Relaxed structures: P6/mmm NdGa2(0001) on P21 HfZrO4(001) [ferroelectric hafnia (100)]

5 cells of NdGa2(0001) on 3 of HfZrO4(001), with [1-100] along [110]; the film is strained by +1.3% and −2.6% in the plane and +1.1% along its normal. The learned potential PET-MAD placed the film on the substrate, for up to three pairs of terminations. DFT then relaxed up to 6 Å on each side of the interface, with the rest of the substrate held and the rest of the film rigid, and the same atoms of each slab alone.

The interface (30 Ga, 24 Hf, 15 Nd, 96 O and 24 Zr atoms), relaxed in r2SCAN+rVV10:
189
Lattice="5.0394 5.0603 0 -10.0787 5.0603 0 0 0 48" pbc="T T F"
O -0.033 1.251 7.431
O -5.072 6.311 7.431
O -0.033 6.311 7.431
O -7.528 3.938 7.605
O -2.488 3.938 7.605
O 2.551 3.938 7.605
Zr -1.22 2.526 8.388
Zr -6.26 7.587 8.388
Zr -1.22 7.587 8.388
Zr -8.858 5.111 8.539
Zr -3.819 5.111 8.539
Zr 1.22 5.111 8.539
O -2.753 1.614 9.241
O -7.792 6.674 9.241
O -2.753 6.674 9.241
O -5.121 3.786 9.512
O -0.081 3.786 9.512
O -5.121 8.847 9.512
O -0.124 1.265 10.035
O -5.163 6.325 10.035
O -0.124 6.325 10.035
O -7.767 4.186 10.359
O -2.727 4.186 10.359
O 2.312 4.186 10.359
Hf -3.839 2.529 10.966
Hf 1.201 2.529 10.966
Hf -3.839 7.589 10.966
Hf -6.219 5.081 11.284
Hf -1.18 5.081 11.284
Hf 3.86 5.081 11.284
O -2.212 1.747 11.86
O -7.251 6.807 11.86
O -2.212 6.807 11.86
O -4.85 3.791 12.269
O 0.189 3.791 12.269
O -4.85 8.852 12.269
O 0.182 1.266 12.586
O -4.858 6.327 12.586
O 0.182 6.327 12.586
O -7.185 4.362 13.072
O -2.145 4.362 13.072
O 2.894 4.362 13.072
Zr -1.181 2.51 13.603
Zr -6.22 7.57 13.603
Zr -1.181 7.57 13.603
Zr -8.904 5.04 13.933
Zr -3.864 5.04 13.933
Zr 1.175 5.04 13.933
O -2.9 1.832 14.463
O -7.939 6.892 14.463
O -2.9 6.892 14.463
O -5.237 3.784 15.006
O -0.197 3.784 15.006
O -5.237 8.844 15.006
O -0.206 1.252 15.176
O -5.246 6.313 15.176
O -0.206 6.313 15.176
O -7.906 4.335 15.701
O -2.866 4.335 15.701
O 2.173 4.335 15.701
Hf -3.876 2.516 16.224
Hf 1.164 2.516 16.224
Hf -3.876 7.576 16.224
Hf -6.208 5.046 16.559
Hf -1.168 5.046 16.559
Hf 3.871 5.046 16.559
O -2.177 1.805 17.081
O -7.217 6.865 17.081
O -2.177 6.865 17.081
O -4.837 3.782 17.606
O 0.202 3.782 17.606
O -4.837 8.843 17.606
O 0.193 1.254 17.776
O -4.846 6.314 17.776
O 0.193 6.314 17.776
O -7.183 4.362 18.319
O -2.144 4.362 18.319
O 2.895 4.362 18.319
Zr -1.18 2.51 18.849
Zr -6.219 7.57 18.849
Zr -1.18 7.57 18.849
Zr -8.902 5.04 19.18
Zr -3.863 5.04 19.18
Zr 1.176 5.04 19.18
O -2.899 1.832 19.71
O -7.938 6.892 19.71
O -2.899 6.892 19.71
O -5.236 3.784 20.253
O -0.196 3.784 20.253
O -5.236 8.844 20.253
O -0.205 1.252 20.423
O -5.245 6.313 20.423
O -0.205 6.313 20.423
O -7.905 4.335 20.948
O -2.865 4.335 20.948
O 2.174 4.335 20.948
Hf -3.874 2.516 21.47
Hf 1.165 2.516 21.47
Hf -3.874 7.576 21.47
Hf -6.206 5.046 21.806
Hf -1.167 5.046 21.806
Hf 3.872 5.046 21.806
O -2.176 1.805 22.328
O -7.216 6.865 22.328
O -2.176 6.865 22.328
O -4.832 3.789 22.816
O 0.202 3.801 22.798
O -4.852 8.847 22.849
O -4.823 6.307 23.031
O 0.175 6.336 23.017
O 0.209 1.268 23.067
O -2.098 4.335 23.607
O 2.87 4.321 23.629
O -7.209 4.36 23.558
Zr -6.218 7.547 24.106
Zr -1.212 7.607 24.096
Zr -1.114 2.527 24.164
Zr 1.171 5.128 24.318
Zr -3.824 5.014 24.415
Zr -8.911 5.039 24.486
O -2.816 1.739 25.029
O -2.787 6.757 25.032
O -7.811 6.79 25.169
O -5.175 3.774 25.381
O 0.105 3.781 25.405
O -5.268 8.844 25.477
O -5.188 6.301 25.616
O -0.2 1.256 25.719
O -0.175 6.333 25.666
O -7.879 4.183 26.165
O -2.838 4.245 26.306
Hf -3.919 7.55 26.732
Hf -3.932 2.526 26.797
Hf -6.219 5.107 26.885
Hf 1.142 2.416 26.957
Hf -1.19 5.207 26.986
Hf 3.997 5.1 27.15
O 2.378 3.953 27.299
O -2.429 1.549 27.736
O -2.473 6.636 27.839
O -0.253 3.717 27.928
O -5.165 3.821 27.992
O -7.511 6.244 27.976
O -4.844 8.752 28.13
Nd 1.517 4.767 29.441
Nd -1.756 2.951 29.635
Nd -9 5.315 29.704
Nd -5.157 6.536 29.669
Nd -1.073 7.434 29.662
Ga -6.736 4.72 31.75
Ga -2.76 5.689 31.748
Ga -1.4 0.927 31.804
Ga 0.331 2.678 31.776
Ga -0.436 5.023 31.819
Ga 1.284 6.755 31.752
Ga -3.417 8.046 31.786
Ga -4.412 4.025 31.925
Ga -7.433 7.072 31.871
Ga -5.756 8.744 31.905
Nd -9.103 5.365 33.943
Nd -1.078 7.388 33.944
Nd -2.072 3.339 33.966
Nd 1.948 4.361 33.972
Nd -5.089 6.377 33.989
Ga -1.407 0.973 36.092
Ga 0.287 2.673 36.089
Ga -4.43 4.009 36.092
Ga -6.768 4.697 36.089
Ga -0.399 5.021 36.092
Ga -2.737 5.71 36.089
Ga 1.295 6.721 36.089
Ga -7.454 7.045 36.092
Ga -3.422 8.057 36.092
Ga -5.761 8.746 36.089
Nd -2.065 3.341 38.329
Nd 1.967 4.353 38.329
Nd -9.12 5.365 38.329
Nd -5.088 6.377 38.329
Nd -1.057 7.389 38.329
Ga -1.404 0.959 40.32
Ga 0.291 2.667 40.317
Ga -4.428 3.995 40.32
Ga -6.764 4.691 40.317
Ga -0.397 5.007 40.32
Ga -2.733 5.703 40.317
Ga 1.299 6.715 40.317
Ga -7.452 7.032 40.32
Ga -3.42 8.044 40.32
Ga -5.756 8.739 40.317

The strained slab of P6/mmm NdGa2(0001) alone (30 Ga and 15 Nd atoms), relaxed in r2SCAN+rVV10:
45
Lattice="5.0394 5.0603 0 -10.0787 5.0603 0 0 0 24" pbc="T T F"
Nd -2.104 3.313 6.798
Nd 1.926 4.324 6.798
Nd -9.16 5.337 6.798
Nd -5.128 6.349 6.799
Nd -1.097 7.36 6.798
Ga 0.242 2.626 8.671
Ga -6.813 4.65 8.672
Ga -2.781 5.662 8.672
Ga 1.25 6.674 8.671
Ga -5.805 8.699 8.672
Ga -1.454 0.915 8.973
Ga -4.478 3.951 8.971
Ga -0.446 4.963 8.973
Ga -7.501 6.987 8.972
Ga -3.47 8 8.97
Nd -2.117 3.288 11.035
Nd 1.914 4.3 11.035
Nd -9.172 5.312 11.035
Nd -5.141 6.324 11.034
Nd -1.11 7.336 11.035
Ga -1.448 0.926 13.161
Ga 0.245 2.626 13.158
Ga -4.472 3.962 13.161
Ga -6.81 4.65 13.158
Ga -0.44 4.974 13.161
Ga -2.779 5.662 13.158
Ga 1.253 6.674 13.158
Ga -7.496 6.998 13.161
Ga -3.464 8.01 13.161
Ga -5.802 8.698 13.158
Nd -2.107 3.293 15.399
Nd 1.925 4.305 15.399
Nd -9.162 5.317 15.399
Nd -5.13 6.329 15.399
Nd -1.099 7.342 15.399
Ga -1.446 0.912 17.39
Ga 0.249 2.619 17.386
Ga -4.47 3.948 17.39
Ga -6.806 4.643 17.386
Ga -0.438 4.96 17.39
Ga -2.774 5.655 17.386
Ga 1.257 6.667 17.386
Ga -7.493 6.984 17.39
Ga -3.462 7.996 17.39
Ga -5.798 8.691 17.386

The interface (30 Ga, 24 Hf, 15 Nd, 96 O and 24 Zr atoms), relaxed in r2SCAN+rVV10:
189
Lattice="5.0394 5.0603 0 -10.0787 5.0603 0 0 0 48" pbc="T T F"
O 0.007 1.216 7.314
O -5.032 6.276 7.314
O 0.007 6.276 7.314
O -7.593 3.902 7.503
O -2.554 3.902 7.503
O 2.485 3.902 7.503
Hf -3.832 2.496 8.243
Hf 1.207 2.496 8.243
Hf -3.832 7.556 8.243
Hf -6.269 5.092 8.425
Hf -1.23 5.092 8.425
Hf 3.809 5.092 8.425
O -2.33 1.572 9.11
O -7.369 6.633 9.11
O -2.33 6.633 9.11
O -4.938 3.769 9.351
O 0.101 3.769 9.351
O -4.938 8.83 9.351
O 0.096 1.246 9.897
O -4.943 6.306 9.897
O 0.096 6.306 9.897
O -7.303 4.206 10.238
O -2.263 4.206 10.238
O 2.776 4.206 10.238
Zr -1.208 2.51 10.854
Zr -6.247 7.57 10.854
Zr -1.208 7.57 10.854
Zr -8.889 5.065 11.145
Zr -3.85 5.065 11.145
Zr 1.189 5.065 11.145
O -2.867 1.769 11.735
O -7.906 6.83 11.735
O -2.867 6.83 11.735
O -5.218 3.786 12.168
O -0.178 3.786 12.168
O -5.218 8.846 12.168
O -0.197 1.26 12.473
O -5.236 6.321 12.473
O -0.196 6.321 12.473
O -7.907 4.335 12.951
O -2.868 4.335 12.951
O 2.172 4.335 12.951
Hf -3.877 2.516 13.473
Hf 1.163 2.516 13.473
Hf -3.877 7.576 13.473
Hf -6.209 5.046 13.808
Hf -1.169 5.046 13.808
Hf 3.87 5.046 13.808
O -2.178 1.805 14.33
O -7.218 6.865 14.33
O -2.179 6.865 14.33
O -4.838 3.782 14.856
O 0.201 3.782 14.856
O -4.838 8.843 14.856
O 0.192 1.254 15.026
O -4.847 6.314 15.026
O 0.192 6.314 15.026
O -7.185 4.362 15.569
O -2.145 4.362 15.569
O 2.894 4.362 15.569
Zr -1.181 2.51 16.099
Zr -6.22 7.57 16.099
Zr -1.181 7.57 16.099
Zr -8.904 5.04 16.429
Zr -3.864 5.04 16.429
Zr 1.175 5.04 16.429
O -2.9 1.832 16.96
O -7.939 6.892 16.96
O -2.9 6.892 16.96
O -5.237 3.784 17.502
O -0.197 3.784 17.502
O -5.237 8.844 17.502
O -0.206 1.252 17.672
O -5.246 6.313 17.672
O -0.206 6.313 17.672
O -7.906 4.335 18.198
O -2.866 4.335 18.198
O 2.173 4.335 18.198
Hf -3.876 2.516 18.72
Hf 1.164 2.516 18.72
Hf -3.876 7.576 18.72
Hf -6.208 5.046 19.055
Hf -1.168 5.046 19.055
Hf 3.871 5.046 19.055
O -2.177 1.805 19.577
O -7.217 6.865 19.577
O -2.177 6.865 19.577
O -4.837 3.782 20.103
O 0.202 3.782 20.103
O -4.837 8.843 20.103
O 0.193 1.254 20.272
O -4.846 6.314 20.272
O 0.193 6.314 20.272
O -7.183 4.362 20.815
O -2.144 4.362 20.815
O 2.895 4.362 20.815
Zr -1.18 2.51 21.346
Zr -6.219 7.57 21.346
Zr -1.18 7.57 21.346
Zr -8.902 5.04 21.676
Zr -3.863 5.04 21.676
Zr 1.176 5.04 21.676
O -2.899 1.832 22.206
O -7.938 6.892 22.206
O -2.899 6.892 22.206
O -5.228 3.791 22.698
O -0.186 3.792 22.7
O -5.232 8.851 22.717
O -5.24 6.312 22.947
O -0.218 1.256 22.969
O -0.199 6.319 22.977
O -7.896 4.296 23.437
O -2.829 4.294 23.442
O 2.203 4.326 23.447
Hf -3.855 2.528 23.978
Hf 1.155 2.539 23.971
Hf -3.88 7.585 23.974
Hf -1.164 5.04 24.323
Hf -6.257 5.072 24.297
Hf 3.853 5.065 24.324
O -7.274 6.861 24.832
O -2.262 1.707 24.955
O -2.331 6.702 24.956
O -4.88 3.826 25.217
O 0.22 3.829 25.249
O -4.877 8.86 25.297
O 0.23 1.246 25.638
O -4.942 6.362 25.576
O 0.116 6.387 25.645
O -2.122 4.2 26.085
O -7.236 4.287 26.085
O 2.908 4.357 26.193
Zr -6.28 7.651 26.597
Zr -1.038 2.49 26.709
Zr -3.707 5.177 26.664
Zr -1.136 7.719 26.704
Zr 1.223 5.257 26.917
Zr -8.944 4.96 26.97
O -7.52 6.476 27.604
O -2.772 6.723 27.602
O -2.527 1.627 27.825
O 0.09 3.822 27.788
O -4.826 3.976 27.781
O -5.11 8.587 28.023
Nd -4.112 2.84 29.665
Nd 3.881 5.194 29.689
Nd -3.368 7.423 29.729
Nd -7.388 6.231 29.863
Nd -0.199 4.2 29.971
Ga -4.924 5.529 31.704
Ga 2.155 3.521 31.829
Ga -1.896 2.476 31.866
Ga -6.615 3.839 31.895
Ga -8.986 4.534 31.905
Ga -2.62 4.837 31.883
Ga -0.923 6.566 31.863
Ga 0.431 1.811 32.013
Ga 1.447 5.851 32.023
Ga -5.614 7.87 31.988
Nd -4.279 3.17 34.066
Nd -0.25 4.179 34.088
Nd 3.791 5.174 34.101
Nd -7.29 6.176 34.087
Nd -3.251 7.203 34.058
Ga 0.424 1.798 36.2
Ga -1.914 2.486 36.196
Ga 2.117 3.498 36.196
Ga -6.631 3.822 36.2
Ga -8.969 4.51 36.196
Ga -2.6 4.834 36.2
Ga -4.938 5.522 36.196
Ga 1.432 5.846 36.2
Ga -0.906 6.534 36.196
Ga -5.623 7.87 36.2
Nd -4.266 3.154 38.437
Nd -0.234 4.166 38.437
Nd 3.797 5.178 38.437
Nd -7.29 6.19 38.437
Nd -3.258 7.202 38.437
Ga 0.426 1.784 40.428
Ga -1.91 2.479 40.424
Ga 2.121 3.492 40.424
Ga -6.629 3.808 40.428
Ga -8.965 4.504 40.424
Ga -2.598 4.82 40.428
Ga -4.934 5.516 40.424
Ga 1.434 5.832 40.428
Ga -0.902 6.528 40.424
Ga -5.621 7.856 40.428

The interface (30 Ga, 24 Hf, 15 Nd, 96 O and 24 Zr atoms), relaxed in r2SCAN+rVV10:
189
Lattice="5.0394 5.0603 0 -10.0787 5.0603 0 0 0 48" pbc="T T F"
O -0.033 1.251 7.26
O -5.072 6.311 7.26
O -0.033 6.311 7.26
O -7.528 3.938 7.435
O -2.488 3.938 7.435
O 2.551 3.938 7.435
Zr -1.22 2.526 8.218
Zr -6.26 7.587 8.218
Zr -1.22 7.587 8.218
Zr -8.858 5.111 8.368
Zr -3.819 5.111 8.368
Zr 1.22 5.111 8.368
O -2.753 1.614 9.071
O -7.792 6.674 9.071
O -2.753 6.674 9.071
O -5.121 3.786 9.341
O -0.081 3.786 9.341
O -5.121 8.847 9.341
O -0.124 1.265 9.864
O -5.163 6.325 9.864
O -0.124 6.325 9.864
O -7.767 4.186 10.189
O -2.727 4.186 10.189
O 2.312 4.186 10.189
Hf -3.839 2.529 10.796
Hf 1.201 2.529 10.796
Hf -3.839 7.589 10.796
Hf -6.219 5.081 11.113
Hf -1.18 5.081 11.113
Hf 3.86 5.081 11.113
O -2.212 1.747 11.689
O -7.251 6.807 11.689
O -2.212 6.807 11.689
O -4.85 3.791 12.098
O 0.189 3.791 12.098
O -4.85 8.852 12.098
O 0.182 1.266 12.415
O -4.858 6.327 12.415
O 0.182 6.327 12.415
O -7.185 4.362 12.902
O -2.145 4.362 12.902
O 2.894 4.362 12.902
Zr -1.181 2.51 13.432
Zr -6.22 7.57 13.432
Zr -1.181 7.57 13.432
Zr -8.904 5.04 13.762
Zr -3.864 5.04 13.762
Zr 1.175 5.04 13.762
O -2.9 1.832 14.293
O -7.939 6.892 14.293
O -2.9 6.892 14.293
O -5.237 3.784 14.836
O -0.197 3.784 14.836
O -5.237 8.844 14.836
O -0.206 1.252 15.005
O -5.246 6.313 15.005
O -0.206 6.313 15.005
O -7.906 4.335 15.531
O -2.866 4.335 15.531
O 2.173 4.335 15.531
Hf -3.876 2.516 16.053
Hf 1.164 2.516 16.053
Hf -3.876 7.576 16.053
Hf -6.208 5.046 16.389
Hf -1.168 5.046 16.389
Hf 3.871 5.046 16.389
O -2.177 1.805 16.91
O -7.217 6.865 16.91
O -2.177 6.865 16.91
O -4.837 3.782 17.436
O 0.202 3.782 17.436
O -4.837 8.843 17.436
O 0.193 1.254 17.606
O -4.846 6.314 17.606
O 0.193 6.314 17.606
O -7.183 4.362 18.149
O -2.144 4.362 18.149
O 2.895 4.362 18.149
Zr -1.18 2.51 18.679
Zr -6.219 7.57 18.679
Zr -1.18 7.57 18.679
Zr -8.902 5.04 19.009
Zr -3.863 5.04 19.009
Zr 1.176 5.04 19.009
O -2.899 1.832 19.54
O -7.938 6.892 19.54
O -2.899 6.892 19.54
O -5.236 3.784 20.083
O -0.196 3.784 20.083
O -5.236 8.844 20.083
O -0.205 1.252 20.252
O -5.245 6.313 20.252
O -0.205 6.313 20.252
O -7.905 4.335 20.778
O -2.865 4.335 20.778
O 2.174 4.335 20.778
Hf -3.874 2.516 21.3
Hf 1.165 2.516 21.3
Hf -3.874 7.576 21.3
Hf -6.206 5.046 21.635
Hf -1.167 5.046 21.635
Hf 3.872 5.046 21.635
O -2.176 1.805 22.157
O -7.216 6.865 22.157
O -2.176 6.865 22.157
O -4.846 3.791 22.633
O 0.2 3.787 22.643
O -4.843 8.848 22.652
O 0.185 1.243 22.94
O -4.869 6.314 22.927
O 0.172 6.314 22.925
O -7.212 4.33 23.383
O -2.158 4.307 23.386
O 2.875 4.313 23.394
Zr -1.164 2.513 23.95
Zr -6.231 7.587 23.959
Zr -1.206 7.606 23.955
Zr -3.835 5.043 24.232
Zr 1.19 5.032 24.241
Zr -8.885 5.025 24.312
O -2.814 1.722 24.806
O -2.841 6.789 24.82
O -7.872 6.815 24.865
O -5.117 3.76 25.189
O -0.096 3.753 25.219
O -5.152 8.791 25.242
O -0.13 6.256 25.684
O -0.15 1.209 25.767
O -5.195 6.25 25.774
O -7.732 4.122 25.998
O -2.759 4.217 26.02
O 2.287 4.209 26.08
Hf -3.806 2.557 26.512
Hf 1.197 2.575 26.623
Hf -3.815 7.589 26.621
Hf -1.221 5.056 26.903
Hf -6.226 4.996 26.974
Hf 3.789 5.047 27.025
O -2.403 6.555 27.538
O -2.398 1.638 27.561
O -7.696 6.352 27.589
O -5.158 3.406 27.709
O -0.118 3.604 27.779
O -4.844 8.892 27.779
Ga -2.532 2.103 29.631
Ga -4.914 2.96 29.682
Ga -0.8 3.864 29.738
Ga -7.884 5.98 29.651
Ga -4.545 9.257 29.744
Ga -5.548 5.351 29.805
Ga -1.534 6.225 29.806
Ga 3.189 4.841 29.886
Ga -3.859 6.91 30.118
Ga 1.545 3.237 30.168
Nd -0.21 1.502 31.732
Nd -2.138 8.651 31.725
Nd -3.2 4.499 31.753
Nd 0.836 5.63 31.788
Nd -6.205 7.605 31.873
Ga -2.527 2.199 33.908
Ga -4.866 2.887 33.905
Ga 1.504 3.211 33.908
Ga -0.834 3.899 33.905
Ga 3.197 4.911 33.905
Ga -5.551 5.235 33.908
Ga -7.889 5.923 33.905
Ga -1.519 6.247 33.908
Ga -3.858 6.935 33.905
Ga -4.543 9.283 33.908
Nd -0.161 1.533 36.14
Nd -3.185 4.569 36.14
Nd 0.847 5.581 36.14
Nd -6.208 7.605 36.14
Nd -2.177 8.617 36.14
Ga -2.525 2.195 38.48
Ga -4.86 2.888 38.483
Ga 1.506 3.207 38.48
Ga -0.829 3.9 38.483
Ga 3.203 4.912 38.483
Ga -5.549 5.231 38.48
Ga -7.884 5.924 38.483
Ga -1.517 6.243 38.48
Ga -3.852 6.936 38.483
Ga -4.541 9.28 38.48
Nd -0.167 1.534 40.475
Nd -3.19 4.57 40.475
Nd 0.841 5.582 40.475
Nd -6.214 7.606 40.475
Nd -2.182 8.619 40.475

The strained slab of P6/mmm NdGa2(0001) alone (30 Ga and 15 Nd atoms), relaxed in r2SCAN+rVV10:
45
Lattice="5.0394 5.0603 0 -10.0787 5.0603 0 0 0 24" pbc="T T F"
Ga -2.562 2.191 6.729
Ga -4.907 2.879 6.729
Ga 1.47 3.203 6.729
Ga -0.875 3.891 6.729
Ga 3.156 4.903 6.729
Ga -5.585 5.227 6.729
Ga -7.931 5.915 6.729
Ga -1.554 6.239 6.728
Ga -3.899 6.927 6.729
Ga -4.577 9.275 6.728
Nd -0.207 1.523 8.627
Nd -3.23 4.559 8.627
Nd 0.801 5.571 8.627
Nd -6.254 7.596 8.627
Nd -2.223 8.608 8.627
Ga -2.567 2.191 10.828
Ga -4.905 2.879 10.825
Ga 1.465 3.203 10.828
Ga -0.873 3.891 10.825
Ga 3.158 4.903 10.825
Ga -5.59 5.227 10.828
Ga -7.928 5.915 10.825
Ga -1.559 6.239 10.828
Ga -3.897 6.928 10.825
Ga -4.582 9.276 10.828
Nd -0.2 1.525 13.06
Nd -3.224 4.562 13.06
Nd 0.808 5.574 13.06
Nd -6.248 7.598 13.06
Nd -2.216 8.61 13.06
Ga -2.564 2.188 15.4
Ga -4.899 2.88 15.403
Ga 1.467 3.2 15.4
Ga -0.868 3.892 15.403
Ga 3.163 4.905 15.403
Ga -5.588 5.224 15.4
Ga -7.923 5.917 15.403
Ga -1.556 6.236 15.4
Ga -3.892 6.929 15.403
Ga -4.58 9.272 15.4
Nd -0.206 1.527 17.395
Nd -3.23 4.563 17.395
Nd 0.802 5.575 17.395
Nd -6.253 7.599 17.395
Nd -2.222 8.611 17.395
